Relaxed structures from a DFT study of an O vacancy near the interface of amorphous Al2O3 on amorphous In3GaZn2O8

They can include metastable forms and reference structures, such as a clean host or a free molecule. Learned potentials proposed many of the starting structures, and made any amorphous part.

A reaction's end (Al52Ga10H2In30O157Zn20, charge +2), relaxed in r2SCAN:
271
Lattice="11 0 0 0 11 0 0 0 26.1985" pbc="T T T"
O 7.577 9.503 0.249
O 0.357 10.075 0.169
In 8.325 3.52 0.425
Zn 3.635 0.334 0.733
In 2.632 3.733 0.688
O 5.647 7.16 0.716
Zn 6.952 0.265 0.772
In 9.456 9.231 1.035
Ga 5.807 5.263 1.071
In 3.545 7.459 1.119
O 6.078 3.184 1.17
O 1.383 7.782 1.153
In 10.905 6.26 1.267
O 9.208 5.063 1.443
Zn 0.076 2.259 1.502
O 3.931 5.2 1.493
O 9.215 2.164 1.741
O 3.365 9.666 1.692
O 3.464 1.962 1.909
Zn 1.42 9.721 1.929
O 9.505 7.6 2.333
O 1.346 3.438 2.398
O 6.023 0.15 2.483
O 0.909 0.685 2.494
O 8.953 10.481 2.675
In 5.435 2.083 2.771
O 6.501 5.526 2.866
Zn 8.497 5.597 3.159
O 4.057 7.337 3.197
Ga 2.274 1.696 3.379
Zn 4.301 5.01 3.468
O 0.611 6.441 3.497
Ga 10.485 10.98 3.536
Zn 9.229 2.567 3.579
In 4.152 9.542 3.623
O 0.387 9.344 3.677
Ga 10.236 7.712 4.031
O 7.513 1.837 4.18
O 5.046 3.402 4.244
In 0.815 4.456 4.184
Zn 2.388 7.043 4.215
In 7.324 10.585 4.169
O 3.261 0.328 4.301
O 9.631 4.286 4.333
In 6.246 7.041 4.321
O 5.989 9.034 4.354
O 2.848 5.222 4.734
O 10.291 1.252 4.808
O 8.399 6.971 4.752
O 1.766 2.636 4.915
H 7.921 1.73 5.125
O 2.908 8.611 5.296
Zn 1.157 9.397 5.505
O 8.701 9.903 5.653
O 10.756 7.949 5.831
O 6.026 0.382 5.886
In 6.054 2.518 5.86
Zn 3.992 0.388 6.091
O 5.327 6.609 6.166
H 8.043 1.661 6.339
Zn 0.904 1.731 6.392
In 2.776 4.02 6.449
In 9.474 4.332 6.431
O 0.665 4.848 6.355
O 4.123 2.301 6.599
In 9.48 0.516 6.73
In 8.762 8.053 6.746
O 7.356 3.879 6.776
O 0.636 10.705 6.895
Zn 0.435 6.586 7.097
In 4.022 8.041 7.057
O 10.186 2.536 7.333
Zn 5.97 5.255 7.358
O 9.419 6.114 7.594
O 4.23 10.119 7.571
O 1.796 7.787 7.829
O 1.873 2.617 7.863
O 7.074 8.577 7.851
In 6.421 10.661 7.897
O 4.099 4.646 8.06
Ga 0.823 9.428 8.26
O 8.353 0.462 8.504
O 5.908 1.69 8.737
In 3.862 2.455 8.699
O 10.107 8.887 8.661
In 7.691 2.76 8.822
O 6.71 4.856 9.132
O 4.409 7.819 9.138
In 0.254 2.971 9.205
Zn 8.569 5.549 9.309
O 9.319 3.776 9.756
Zn 2.176 7.452 9.787
In 6.526 8.06 9.821
O 1.781 9.566 9.823
In 3.942 9.928 9.791
O 3.377 0.91 9.983
O 10.898 1.042 9.954
O 6.065 10.117 10.047
In 4.722 5.22 10.068
Ga 10.079 8.018 10.314
In 9.12 0.133 10.424
O 1.75 3.759 10.412
O 8.433 7.164 10.389
Zn 1.568 0.4 10.595
O 0.433 6.847 10.584
O 4.521 3.215 10.664
Zn 5.772 1.557 10.83
O 7.796 1.71 10.91
O 3.117 6.333 11.051
O 5.926 6.517 11.199
O 9.798 9.477 11.505
Ga 2.931 2.839 11.616
In 1.329 5.335 11.86
In 8.971 3.021 12.012
O 3.689 9.507 11.964
O 2.002 1.357 12.222
Zn 7.744 6.487 12.183
In 4.438 7.47 12.333
O 10.721 3.971 12.408
O 7.808 4.636 12.636
O 5.232 1.228 12.66
O 6.189 8.594 12.726
Zn 5.444 10.351 12.821
O 2.868 4.17 12.86
O 9.935 1.313 13.156
Ga 9.884 8.965 13.308
Ga 0.749 1.44 13.529
O 8.651 7.595 13.513
In 2.418 9.47 13.623
O 0.589 8.391 13.705
O 0.811 5.685 13.982
O 3.335 7.535 14.017
Al 10.874 4.239 14.134
Ga 5.862 2.037 14.168
O 7.7 2.438 14.318
O 5.625 3.88 14.286
Al 7.437 4.266 14.32
Zn 3.807 4.505 14.409
O 1.298 10.991 14.525
In 7.095 8.561 14.608
O 0.856 2.879 14.666
O 6.337 10.532 14.665
O 9.39 9.95 14.816
Al 0.712 7.108 14.934
O 9.367 4.519 15.015
In 9.1 1.089 15.172
O 7.223 5.747 15.377
O 3.033 9.426 15.695
O 10.171 7.287 15.846
O 5.238 1.616 15.916
O 4.017 5.81 15.924
Al 8.928 6.007 15.947
Al 3.599 7.673 15.863
O 5.584 7.734 15.957
O 2.978 3.558 16.236
O 1.877 6.908 16.209
Al 1.793 10.573 16.235
Al 6.121 0.11 16.299
Al 9.745 8.992 16.316
Al 1.183 2.669 16.426
Al 5.727 5.912 16.428
O 10.342 2.099 16.633
O 8.053 8.515 16.626
Al 2.334 5.221 16.692
O 7.81 0.446 16.776
O 2.016 1.19 16.86
Al 4.524 2.921 16.93
O 0.272 9.763 16.917
O 0.619 4.331 16.997
O 5.71 4.233 17.24
Al 9.758 3.618 17.387
O 5.477 9.897 17.403
O 8.872 5.207 17.526
Al 6.517 8.328 17.502
O 8.019 2.933 17.818
O 3.82 7.803 17.86
O 6.6 6.467 17.984
Al 7.25 4.507 18.12
O 2.576 10.318 18.207
Al 7.912 1.277 18.332
Al 4.063 9.456 18.349
O 4.19 2.082 18.429
O 2.519 5.335 18.443
Al 2.531 1.19 18.692
Al 0.821 9.667 18.654
O 1.417 2.617 18.834
Al 2.684 6.999 18.943
Al 1.095 4.404 19.104
O 6.462 0.67 19.162
O 10.182 3.535 19.182
O 1.313 8.05 19.152
O 10.132 9.134 19.247
O 6.821 8.615 19.255
O 9.318 0.936 19.361
O 0.028 5.793 19.46
O 0.769 0.245 19.565
Al 10.877 1.901 19.558
Al 7.213 6.883 19.698
Al 5.064 1.627 19.944
O 7.494 4.806 19.878
Al 10.657 7.488 19.906
Al 9.423 5.082 19.982
O 8.919 6.862 20.068
O 4.528 9.438 20.142
Al 9.476 10.399 20.245
Al 6.378 10.082 20.279
O 3.352 0.954 20.393
O 3.417 6.838 20.538
O 5.901 2.931 20.943
O 1.829 4.363 20.919
O 5.929 6.474 20.882
O 7.971 10.268 21.072
O 0.436 1.943 21.298
Al 6.14 4.727 21.319
Al 4.811 7.842 21.276
Al 0.957 0.225 21.447
O 5.581 0.464 21.397
Al 3.804 10.568 21.469
Al 2.944 5.55 21.642
O 0.17 7.479 21.614
O 2.103 9.873 21.557
O 9.842 4.649 21.658
O 10.418 10.426 21.72
O 6.139 8.86 21.985
Al 1.375 3.137 22.106
O 4.365 4.644 22.227
Al 6.484 1.812 22.263
Al 1.72 8.186 22.379
Al 0.124 5.798 22.515
O 3.63 8.268 22.6
Al 7.561 9.583 22.637
O 8.162 2.304 22.75
O 7.189 4.886 22.839
O 1.892 6.342 22.817
O 2.779 2.449 23.016
Al 8.826 4.112 23.02
O 4 10.933 23.294
O 1.023 0.44 23.428
O 0.675 4.093 23.372
Al 10.455 9.991 23.399
Al 4.141 3.461 23.532
O 8.979 8.907 23.459
O 7.063 0.056 23.625
O 5.594 2.444 23.693
O 9.854 5.954 23.759
Al 2.666 0.883 23.866
O 0.755 8.825 23.861
Al 8.407 1.303 24.222
O 5.007 6.416 24.193
Al 4.147 7.889 24.217
Al 6.568 5.763 24.264
Al 9.248 7.41 24.405
Al 5.413 10.775 24.352
O 9.817 0.285 24.547
O 9.341 3.541 24.688
O 7.571 7.118 24.879
O 5.378 9.082 24.855
Al 0.083 3.865 24.985
Al 0.536 0.595 25.287
O 4.028 3.416 25.328
O 2.833 8.027 25.359
O 2.358 0.612 25.541
Al 5.721 2.611 25.591
O 6.626 4.606 25.608
Al 1.062 8.436 25.608
O 7.491 1.789 25.665
O 5.22 0.771 25.821
O 0.451 2.303 25.79
O 10.282 7.743 25.814
Al 6.559 8.21 25.858
O 0.932 4.901 26.158

A reaction's end (Al52Ga10H2In30O157Zn20, charge +2), relaxed in r2SCAN:
271
Lattice="11 0 0 0 11 0 0 0 26.1985" pbc="T T T"
O 7.579 9.514 0.237
O 0.35 10.104 0.188
In 8.313 3.512 0.462
Zn 3.618 0.346 0.718
In 2.622 3.747 0.668
O 5.652 7.181 0.714
Zn 6.873 0.234 0.76
In 9.449 9.282 1.044
O 6.058 3.209 1.145
Ga 5.801 5.277 1.058
In 3.54 7.479 1.104
O 1.38 7.798 1.15
In 10.885 6.289 1.249
O 9.183 5.101 1.429
O 3.912 5.241 1.454
Zn 0.058 2.312 1.566
O 3.338 9.677 1.674
O 9.212 2.214 1.832
O 3.465 1.971 1.871
Zn 1.409 9.741 1.948
O 9.511 7.646 2.315
O 1.37 3.484 2.395
O 5.911 0.048 2.456
O 0.914 0.725 2.546
In 5.468 2.073 2.733
O 8.946 10.516 2.718
O 6.493 5.515 2.861
Zn 8.485 5.546 3.173
O 4.095 7.371 3.183
Ga 2.331 1.726 3.375
Zn 4.224 5.035 3.424
O 0.603 6.464 3.492
Ga 10.489 0.017 3.565
In 4.246 9.618 3.551
Zn 9.019 2.487 3.713
O 0.384 9.369 3.688
O 7.231 1.893 4.029
Ga 10.232 7.731 4.012
O 4.825 3.39 4.174
In 0.786 4.476 4.169
Zn 2.399 7.091 4.189
In 7.317 10.693 4.207
O 3.335 0.369 4.302
O 9.599 4.238 4.342
In 6.222 7.078 4.254
O 6.017 9.079 4.442
O 2.807 5.277 4.745
O 8.391 6.97 4.715
O 10.225 1.2 4.915
O 1.759 2.659 4.891
O 2.955 8.632 5.28
Zn 1.199 9.371 5.491
In 6.042 2.577 5.675
O 8.66 9.92 5.725
O 10.736 7.963 5.825
O 6.112 0.441 5.986
Zn 4.047 0.396 6.101
O 5.372 6.585 6.133
H 7.854 1.298 6.229
Zn 0.847 1.798 6.339
H 8.335 1.87 6.257
In 2.803 4.006 6.404
In 9.476 4.325 6.439
O 0.632 4.823 6.353
O 4.17 2.316 6.593
In 8.7 8.006 6.682
O 7.368 3.781 6.776
In 9.67 0.295 6.89
O 0.747 10.668 6.915
In 4.077 8.035 7.018
Zn 0.428 6.58 7.056
O 10.135 2.475 7.32
Zn 5.974 5.222 7.332
O 9.395 6.115 7.579
O 4.255 10.106 7.569
O 1.866 2.62 7.827
O 1.804 7.747 7.813
O 7.069 8.553 7.853
In 6.426 10.643 7.94
O 4.102 4.643 8.042
Ga 0.877 9.373 8.27
O 8.351 0.496 8.485
In 3.864 2.445 8.68
O 10.123 8.951 8.665
O 5.897 1.664 8.822
In 7.651 2.778 8.852
O 6.716 4.863 9.108
O 4.41 7.785 9.112
In 0.246 2.959 9.176
Zn 8.586 5.551 9.312
O 9.32 3.772 9.741
Zn 2.192 7.417 9.767
In 6.525 8.019 9.808
O 1.811 9.528 9.84
In 3.955 9.911 9.791
O 10.904 1.002 9.877
O 3.365 0.892 9.951
In 4.705 5.228 10.042
O 6.08 10.07 10.063
Ga 10.08 8.042 10.304
In 9.12 0.151 10.432
O 1.715 3.775 10.396
O 8.444 7.165 10.388
Zn 1.569 0.387 10.566
O 0.424 6.856 10.565
O 4.485 3.228 10.655
Zn 5.748 1.578 10.852
O 7.8 1.715 10.923
O 3.112 6.324 11.056
O 5.922 6.497 11.193
O 9.79 9.489 11.506
Ga 2.894 2.862 11.599
In 1.304 5.348 11.856
In 8.962 3.023 12.036
O 3.709 9.502 11.967
O 1.977 1.367 12.188
Zn 7.742 6.503 12.188
In 4.44 7.456 12.337
O 10.711 3.974 12.414
O 7.799 4.648 12.634
O 5.237 1.216 12.665
O 6.195 8.566 12.737
Zn 5.457 10.334 12.819
O 2.838 4.173 12.862
O 9.935 1.306 13.148
Ga 9.885 8.976 13.309
Ga 0.75 1.442 13.523
O 8.66 7.599 13.517
In 2.425 9.468 13.618
O 0.59 8.399 13.702
O 0.798 5.696 13.979
O 3.33 7.532 14.015
Al 10.872 4.244 14.141
Ga 5.861 2.038 14.167
O 7.702 2.444 14.304
O 5.618 3.88 14.28
Al 7.428 4.275 14.317
Zn 3.796 4.502 14.404
O 1.311 10.996 14.514
In 7.097 8.555 14.616
O 0.849 2.877 14.665
O 6.339 10.528 14.663
O 9.392 9.958 14.82
Al 0.707 7.117 14.934
O 9.36 4.523 15.013
In 9.1 1.094 15.172
O 7.217 5.755 15.372
O 3.034 9.427 15.69
O 10.168 7.294 15.847
O 5.237 1.618 15.912
O 4.013 5.812 15.92
Al 8.925 6.013 15.944
Al 3.595 7.674 15.863
O 5.579 7.737 15.96
O 2.974 3.562 16.233
O 1.873 6.912 16.206
Al 1.796 10.576 16.231
Al 6.119 0.111 16.295
Al 9.744 8.998 16.32
Al 1.18 2.674 16.428
Al 5.721 5.916 16.428
O 10.338 2.105 16.634
O 8.05 8.52 16.629
Al 2.327 5.225 16.69
O 7.806 0.454 16.772
O 2.014 1.193 16.854
Al 4.521 2.925 16.927
O 0.273 9.768 16.913
O 0.611 4.341 16.981
O 5.709 4.237 17.235
Al 9.755 3.628 17.383
O 5.474 9.899 17.401
O 8.866 5.215 17.522
Al 6.512 8.331 17.504
O 8.017 2.941 17.815
O 3.815 7.806 17.859
O 6.595 6.471 17.984
Al 7.247 4.514 18.12
O 2.574 10.322 18.201
Al 7.906 1.285 18.329
Al 4.06 9.459 18.347
O 4.186 2.088 18.424
O 2.511 5.34 18.441
Al 2.526 1.195 18.687
Al 0.82 9.674 18.651
O 1.412 2.627 18.819
Al 2.679 7.004 18.944
Al 1.09 4.413 19.111
O 6.456 0.677 19.157
O 10.18 3.546 19.179
O 1.309 8.058 19.154
O 10.129 9.143 19.244
O 6.816 8.62 19.255
O 9.314 0.943 19.354
Al 10.872 1.909 19.548
O 0.023 5.802 19.459
O 0.769 0.256 19.555
Al 7.209 6.888 19.699
Al 5.06 1.634 19.942
O 7.492 4.814 19.876
Al 10.653 7.497 19.908
Al 9.42 5.091 19.985
O 8.915 6.872 20.068
O 4.522 9.442 20.139
Al 9.469 10.407 20.241
Al 6.371 10.088 20.279
O 3.346 0.96 20.386
O 3.413 6.843 20.538
O 5.899 2.936 20.941
O 1.819 4.372 20.922
O 5.925 6.481 20.882
O 7.964 10.28 21.067
O 0.429 1.955 21.286
Al 6.135 4.732 21.319
Al 4.808 7.848 21.277
Al 0.949 0.237 21.44
O 5.573 0.469 21.392
Al 3.794 10.574 21.463
Al 2.936 5.559 21.645
O 0.163 7.488 21.619
O 2.092 9.885 21.554
O 9.838 4.661 21.661
O 10.411 10.439 21.715
O 6.136 8.872 21.983
Al 1.359 3.146 22.109
O 4.36 4.653 22.222
Al 6.487 1.812 22.261
Al 1.71 8.199 22.383
Al 0.116 5.806 22.524
O 3.622 8.282 22.593
Al 7.558 9.601 22.636
O 8.161 2.319 22.747
O 7.184 4.898 22.834
O 1.884 6.35 22.82
O 2.769 2.455 23.005
Al 8.82 4.123 23.024
O 3.985 10.943 23.285
O 1.001 0.46 23.423
O 0.659 4.092 23.382
Al 10.454 10.021 23.401
Al 4.134 3.463 23.52
O 8.979 8.93 23.456
O 7.057 0.083 23.614
O 5.591 2.453 23.684
O 9.844 5.96 23.768
Al 2.648 0.891 23.856
O 0.75 8.85 23.863
Al 8.41 1.343 24.237
O 5.005 6.439 24.185
Al 4.144 7.91 24.212
Al 6.564 5.779 24.257
Al 5.406 10.794 24.334
Al 9.248 7.43 24.402
O 9.81 0.307 24.557
O 9.323 3.526 24.694
O 5.377 9.102 24.848
O 7.567 7.136 24.863
Al 0.062 3.871 24.998
Al 0.522 0.624 25.305
O 4.02 3.433 25.311
O 2.828 8.053 25.35
O 2.341 0.631 25.529
Al 5.716 2.632 25.578
O 6.628 4.623 25.597
Al 1.056 8.461 25.611
O 7.481 1.792 25.684
O 5.203 0.787 25.802
O 0.43 2.322 25.834
O 10.278 7.775 25.808
Al 6.559 8.221 25.847
O 0.914 4.923 26.15

A reaction's end (Al52Ga10H2In30O157Zn20, charge +2), relaxed in HSE06:
271
Lattice="11 0 0 0 11 0 0 0 26.1985" pbc="T T T"
O 0.354 10.163 0.209
O 7.566 9.484 0.274
In 8.319 3.506 0.355
In 2.589 3.856 0.564
O 5.619 7.19 0.639
Zn 3.556 0.451 0.745
Zn 6.852 0.219 0.764
O 9.28 5.204 0.967
Ga 5.78 5.301 1.05
In 3.546 7.544 1.071
O 1.393 7.832 1.132
In 9.436 9.215 1.07
O 6.031 3.209 1.177
In 0.096 6.177 1.226
O 3.904 5.284 1.408
Zn 0.042 2.525 1.555
O 3.314 9.78 1.735
O 9.181 2.333 1.831
O 3.365 2.112 1.93
Zn 1.377 9.774 1.949
O 1.095 4.072 2.126
O 9.46 7.588 2.402
O 5.946 0.155 2.492
O 0.893 0.914 2.565
Zn 8.519 5.772 2.645
O 8.971 10.571 2.652
In 5.399 2.145 2.807
O 6.581 5.674 2.787
O 3.965 7.381 3.142
Zn 4.12 5.271 3.388
Ga 10.449 0.203 3.534
Ga 2.385 1.628 3.456
O 0.64 6.656 3.517
In 4.32 9.555 3.55
Zn 8.881 2.679 3.684
O 0.333 9.536 3.688
O 9.511 4.51 3.961
In 0.768 4.644 4.077
Ga 10.258 7.85 4.072
In 7.387 10.624 4.109
O 7.154 1.927 4.18
O 4.769 3.613 4.166
O 6.169 8.948 4.185
O 3.556 0.441 4.292
Zn 2.366 7.244 4.273
In 6.446 6.937 4.541
O 1.781 2.8 4.745
O 10.124 1.452 4.832
O 2.731 5.4 4.837
O 8.567 7.161 4.988
O 2.964 8.819 5.278
Zn 1.182 9.526 5.501
In 6.212 3.136 5.609
O 8.822 10.054 5.662
O 7.044 5.013 5.792
In 9.111 5.235 5.887
O 10.872 8.027 5.875
O 6.281 0.164 6.035
Zn 4.18 0.466 6.115
H 6.793 0.976 6.09
O 0.225 4.823 6.137
Zn 0.482 2.684 6.212
In 3.094 3.934 6.207
O 5.183 6.87 6.221
O 4.467 2.355 6.565
In 9.746 0.516 6.797
H 7.476 2.566 6.875
In 8.905 8.312 6.916
O 0.692 10.638 6.997
Zn 0.471 6.53 7.06
In 3.921 8.2 7.117
Zn 5.911 5.523 7.378
O 10.03 2.482 7.457
O 4.295 10.233 7.623
O 1.925 2.869 7.653
O 9.462 6.319 7.659
O 1.811 7.724 7.859
O 4.174 4.643 8.035
O 7.15 8.605 7.994
In 6.443 10.626 8.137
Ga 0.863 9.367 8.303
O 8.407 0.418 8.443
In 3.922 2.454 8.643
In 7.832 2.645 8.796
O 10.127 8.948 8.786
O 5.942 1.621 8.911
O 6.846 4.724 8.88
In 0.288 2.946 9.154
O 4.386 7.937 9.197
Zn 8.638 5.493 9.259
O 9.373 3.749 9.816
Zn 2.228 7.438 9.836
O 3.257 0.951 9.883
In 6.532 8.03 9.913
O 1.815 9.523 9.864
In 3.946 9.994 9.883
O 10.906 1.046 9.959
In 4.739 5.142 10.038
O 6.075 10.064 10.211
In 9.185 0.056 10.377
O 1.739 3.715 10.39
O 8.454 7.088 10.422
Ga 10.088 7.958 10.381
Zn 1.532 0.362 10.62
O 4.516 3.184 10.648
O 0.475 6.83 10.636
Zn 5.883 1.629 10.908
O 7.919 1.645 10.905
O 3.156 6.253 11.046
O 5.939 6.406 11.136
O 9.793 9.437 11.542
Ga 2.91 2.789 11.573
In 1.346 5.281 11.878
In 9.067 2.983 11.988
O 3.712 9.467 12.01
O 2.015 1.313 12.236
Zn 7.793 6.397 12.201
In 4.442 7.395 12.314
O 10.779 3.933 12.457
O 5.319 1.165 12.671
O 7.846 4.544 12.655
O 6.201 8.456 12.713
O 2.873 4.101 12.843
Zn 5.5 10.266 12.803
O 9.982 1.318 13.232
Ga 9.892 8.927 13.348
O 8.659 7.555 13.532
Ga 0.8 1.402 13.585
O 0.595 8.338 13.735
In 2.438 9.391 13.658
O 0.84 5.634 14.01
O 3.37 7.476 14.013
Ga 5.878 1.985 14.195
Al 10.913 4.183 14.185
O 5.636 3.822 14.281
Al 7.459 4.186 14.337
O 7.7 2.374 14.392
Zn 3.801 4.409 14.415
O 1.339 10.925 14.536
In 7.08 8.459 14.616
O 0.89 2.83 14.733
O 6.331 10.416 14.668
O 9.41 9.917 14.844
O 9.391 4.462 15.042
Al 0.711 7.053 14.96
In 9.124 1.053 15.208
O 7.235 5.671 15.387
O 3.038 9.348 15.711
O 5.235 1.537 15.921
O 4.019 5.74 15.923
O 10.169 7.228 15.864
Al 3.606 7.6 15.869
Al 8.934 5.942 15.967
O 5.589 7.652 15.962
O 1.888 6.85 16.217
Al 6.128 0.03 16.29
O 2.987 3.498 16.27
Al 9.74 8.935 16.325
Al 1.802 10.497 16.254
Al 5.728 5.832 16.431
Al 1.191 2.615 16.509
O 8.048 8.451 16.625
O 10.347 2.05 16.681
Al 2.346 5.166 16.702
O 7.802 0.396 16.782
O 2.02 1.113 16.869
Al 4.524 2.841 16.948
O 0.271 9.693 16.93
O 0.618 4.298 17.022
O 5.711 4.157 17.246
Al 9.752 3.568 17.411
O 5.48 9.827 17.399
O 8.868 5.149 17.547
Al 6.511 8.258 17.504
O 8.02 2.877 17.841
O 3.824 7.742 17.86
O 6.594 6.396 17.985
Al 7.245 4.447 18.132
O 2.572 10.243 18.21
Al 7.894 1.218 18.343
Al 4.067 9.394 18.347
O 4.175 2.001 18.437
O 2.516 5.295 18.448
Al 2.513 1.112 18.699
Al 0.816 9.609 18.665
O 1.4 2.567 18.778
Al 2.682 6.955 18.945
Al 1.087 4.366 19.094
O 6.45 0.608 19.183
O 10.179 3.497 19.207
O 1.304 7.994 19.17
O 6.801 8.548 19.254
O 10.136 9.095 19.278
O 9.312 0.882 19.357
O 0.773 0.206 19.546
Al 10.867 1.85 19.528
O 0.026 5.746 19.495
Al 7.197 6.821 19.698
O 7.476 4.748 19.888
Al 10.647 7.444 19.925
Al 5.035 1.545 19.951
Al 9.411 5.052 19.985
O 8.906 6.819 20.035
O 4.514 9.381 20.138
Al 6.362 10.006 20.296
Al 9.462 10.36 20.262
O 3.324 0.881 20.4
O 3.431 6.794 20.53
O 5.856 2.861 20.948
O 1.859 4.308 20.876
O 5.922 6.419 20.883
O 7.956 10.225 21.078
O 0.438 1.913 21.26
Al 6.098 4.668 21.312
Al 4.814 7.794 21.274
Al 0.94 0.2 21.432
O 5.537 0.384 21.405
Al 3.77 10.485 21.49
Al 2.938 5.511 21.62
O 0.127 7.449 21.64
O 2.056 9.839 21.564
O 9.755 4.693 21.698
O 10.398 10.427 21.734
O 6.152 8.813 21.967
Al 1.386 3.1 22.063
O 4.354 4.607 22.222
Al 6.434 1.72 22.254
Al 1.687 8.164 22.386
Al 0.124 5.775 22.537
O 3.624 8.297 22.568
O 8.118 2.213 22.66
Al 7.556 9.556 22.655
O 7.145 4.821 22.829
O 1.901 6.331 22.775
Al 8.715 3.941 22.903
O 2.769 2.419 22.988
O 0.657 4.066 23.279
O 3.946 10.916 23.32
O 0.976 0.44 23.445
Al 10.458 10.027 23.428
Al 4.136 3.41 23.504
O 8.987 8.907 23.486
O 7.039 0.057 23.611
O 5.573 2.377 23.69
Al 2.614 0.882 23.869
O 10.067 5.952 23.948
O 0.74 8.831 23.867
O 5.038 6.477 24.122
Al 8.387 1.335 24.216
Al 6.567 5.757 24.239
Al 4.159 7.937 24.188
Al 5.387 10.816 24.346
Al 9.309 7.406 24.449
O 9.787 0.323 24.563
O 9.265 3.466 24.552
O 7.601 7.099 24.841
O 5.408 9.114 24.815
Al 10.974 4.052 24.876
Al 0.467 0.729 25.326
O 4.027 3.427 25.29
O 2.848 8.126 25.34
O 2.289 0.776 25.555
Al 5.696 2.629 25.601
O 6.588 4.604 25.593
Al 1.052 8.509 25.615
O 7.452 1.787 25.663
O 5.174 0.782 25.836
O 0.323 2.456 25.806
Al 6.576 8.206 25.8
O 1.053 5.051 25.886
O 10.284 7.842 25.864
